Relaxed structures: I41/amd Sn(110) on R-3m PtTe(0001)

9 cells of Sn(110) on 8 of PtTe(0001), with [1-10] along [1-210]; the film is strained by −4.0% and −4.3% in the plane and +3.9% along its normal. The learned potential PET-MAD placed the film on the substrate, for up to three pairs of terminations. DFT then relaxed up to 6 Å on each side of the interface, with the rest of the substrate held and the rest of the film rigid, and the same atoms of each slab alone.

The interface (Pt32Sn54Te32), relaxed in r2SCAN+rVV10:
118
Lattice="-7.92 0 0 3.96 -13.7178 0 0 0 38.4" pbc="T T F"
Te -1.986 -10.291 7.105
Te 1.974 -10.291 7.105
Te -3.966 -6.861 7.105
Te -0.006 -6.861 7.105
Te -5.946 -3.432 7.105
Te -1.986 -3.432 7.105
Te -3.966 -0.003 7.105
Te -0.006 -0.003 7.105
Pt -3.965 -11.434 8.34
Pt -0.005 -11.434 8.34
Pt -1.985 -8.004 8.34
Pt 1.975 -8.004 8.34
Pt -3.965 -4.575 8.34
Pt -0.005 -4.575 8.34
Pt -5.945 -1.146 8.34
Pt -1.985 -1.146 8.34
Pt -1.984 -12.576 9.827
Pt 1.976 -12.576 9.827
Pt -3.964 -9.146 9.827
Pt -0.004 -9.146 9.827
Pt -5.944 -5.717 9.827
Pt -1.984 -5.717 9.827
Pt -3.964 -2.288 9.827
Pt -0.004 -2.288 9.827
Te -1.984 -10.288 11.08
Te 1.976 -10.288 11.08
Te -3.964 -6.859 11.08
Te -0.004 -6.859 11.08
Te -5.944 -3.429 11.08
Te -1.984 -3.429 11.08
Te -3.964 0 11.08
Te -0.004 0 11.08
Te 0.005 -11.462 13.849
Te -3.957 -11.449 13.841
Te -1.971 -8.015 13.849
Te 1.989 -8.016 13.84
Te -3.954 -4.603 13.837
Te -1.972 -1.159 13.848
Te 0.002 -4.581 13.856
Te -5.928 -1.162 13.854
Pt -1.987 -12.587 15.091
Pt 1.987 -12.591 15.093
Pt -3.957 -9.156 15.079
Pt 0.01 -9.166 15.074
Pt -5.941 -5.728 15.086
Pt -1.978 -5.727 15.094
Pt -3.948 -2.312 15.078
Pt 0.005 -2.293 15.097
Pt -3.966 -0.035 16.549
Pt -1.975 -10.274 16.563
Pt 1.99 -10.281 16.57
Pt -3.97 -6.895 16.57
Pt -0.005 -6.884 16.554
Pt -5.938 -3.425 16.571
Pt -1.965 -3.422 16.582
Pt -0.009 -0.027 16.593
Te 0.005 -11.465 17.733
Te -3.951 -4.589 17.731
Te -3.945 -11.423 17.752
Te -1.97 -8.005 17.839
Te 1.959 -8.007 17.838
Te 0.013 -4.6 17.776
Te -5.927 -1.152 17.837
Te -2.007 -1.147 17.849
Sn -0.144 -9.021 20.586
Sn -4.141 -7.571 20.643
Sn -4.134 -1.457 20.607
Sn -0.131 -2.922 20.679
Sn 3.755 -13.635 20.753
Sn -0.217 -12.157 20.757
Sn -4.163 -10.595 20.758
Sn -0.232 -6.024 20.759
Sn -4.169 -4.531 20.777
Sn 1.588 -10.755 22.745
Sn -2.233 -9.161 22.707
Sn 1.69 -7.724 22.717
Sn -2.269 -3.09 22.72
Sn -6.213 -1.575 22.729
Sn -2.363 -12.225 22.785
Sn -2.321 -6.14 22.817
Sn -6.357 -4.654 22.751
Sn -2.285 -0.09 22.798
Sn -4.319 -8.907 24.947
Sn -0.385 -13.474 24.964
Sn -4.373 -11.943 24.982
Sn -0.391 -10.432 24.979
Sn -0.36 -7.395 24.96
Sn -4.367 -5.844 24.97
Sn -0.406 -4.337 24.985
Sn -4.325 -2.81 24.955
Sn -0.357 -1.296 24.965
Sn 1.506 -12.336 27.063
Sn -2.454 -10.812 27.063
Sn 1.506 -9.288 27.063
Sn -2.454 -7.764 27.063
Sn 1.506 -6.24 27.063
Sn -2.454 -4.715 27.063
Sn -6.414 -3.191 27.063
Sn -2.454 -1.667 27.063
Sn -6.414 -0.143 27.063
Sn 3.487 -13.112 29.256
Sn -0.473 -11.588 29.256
Sn -4.433 -10.063 29.256
Sn -0.473 -8.539 29.256
Sn -4.433 -7.015 29.256
Sn -0.473 -5.491 29.256
Sn -4.433 -3.967 29.256
Sn -0.473 -2.443 29.256
Sn -4.433 -0.918 29.256
Sn -2.455 -12.344 31.347
Sn 1.505 -10.82 31.347
Sn -2.455 -9.296 31.347
Sn 1.505 -7.771 31.347
Sn -2.455 -6.247 31.347
Sn -6.415 -4.723 31.347
Sn -2.455 -3.199 31.347
Sn -6.415 -1.675 31.347
Sn -2.455 -0.15 31.347

The strained slab of I41/amd Sn(110) alone (Sn54), relaxed in r2SCAN+rVV10:
54
Lattice="-7.92 0 0 3.96 -13.7178 0 0 0 24" pbc="T T F"
Sn 3.783 -13.677 6.697
Sn -0.175 -12.154 6.697
Sn -4.136 -10.629 6.696
Sn -0.175 -9.105 6.696
Sn -4.136 -7.58 6.696
Sn -0.177 -6.056 6.697
Sn -4.135 -4.532 6.697
Sn -0.175 -3.008 6.696
Sn -4.136 -1.484 6.697
Sn -2.311 -12.228 8.706
Sn 1.65 -10.704 8.707
Sn -2.31 -9.18 8.706
Sn 1.649 -7.655 8.707
Sn -2.311 -6.131 8.708
Sn -6.27 -4.607 8.707
Sn -2.31 -3.082 8.707
Sn -6.271 -1.559 8.707
Sn -2.311 -0.034 8.708
Sn -0.374 -13.514 10.965
Sn -4.333 -11.99 10.964
Sn -0.374 -10.466 10.964
Sn -4.333 -8.942 10.964
Sn -0.373 -7.418 10.965
Sn -4.334 -5.893 10.965
Sn -0.374 -4.369 10.964
Sn -4.334 -2.845 10.964
Sn -0.373 -1.321 10.965
Sn 1.5 -12.315 13.044
Sn -2.46 -10.79 13.044
Sn 1.5 -9.266 13.044
Sn -2.46 -7.742 13.044
Sn 1.5 -6.218 13.044
Sn -2.46 -4.694 13.044
Sn -6.42 -3.169 13.044
Sn -2.46 -1.645 13.044
Sn -6.42 -0.121 13.044
Sn 3.481 -13.09 15.237
Sn -0.479 -11.566 15.237
Sn -4.439 -10.042 15.237
Sn -0.479 -8.517 15.237
Sn -4.439 -6.993 15.237
Sn -0.479 -5.469 15.237
Sn -4.439 -3.945 15.237
Sn -0.479 -2.421 15.237
Sn -4.439 -0.897 15.237
Sn -2.461 -12.322 17.328
Sn 1.499 -10.798 17.328
Sn -2.461 -9.274 17.328
Sn 1.499 -7.75 17.328
Sn -2.461 -6.225 17.328
Sn -6.421 -4.701 17.328
Sn -2.461 -3.177 17.328
Sn -6.421 -1.653 17.328
Sn -2.461 -0.129 17.328
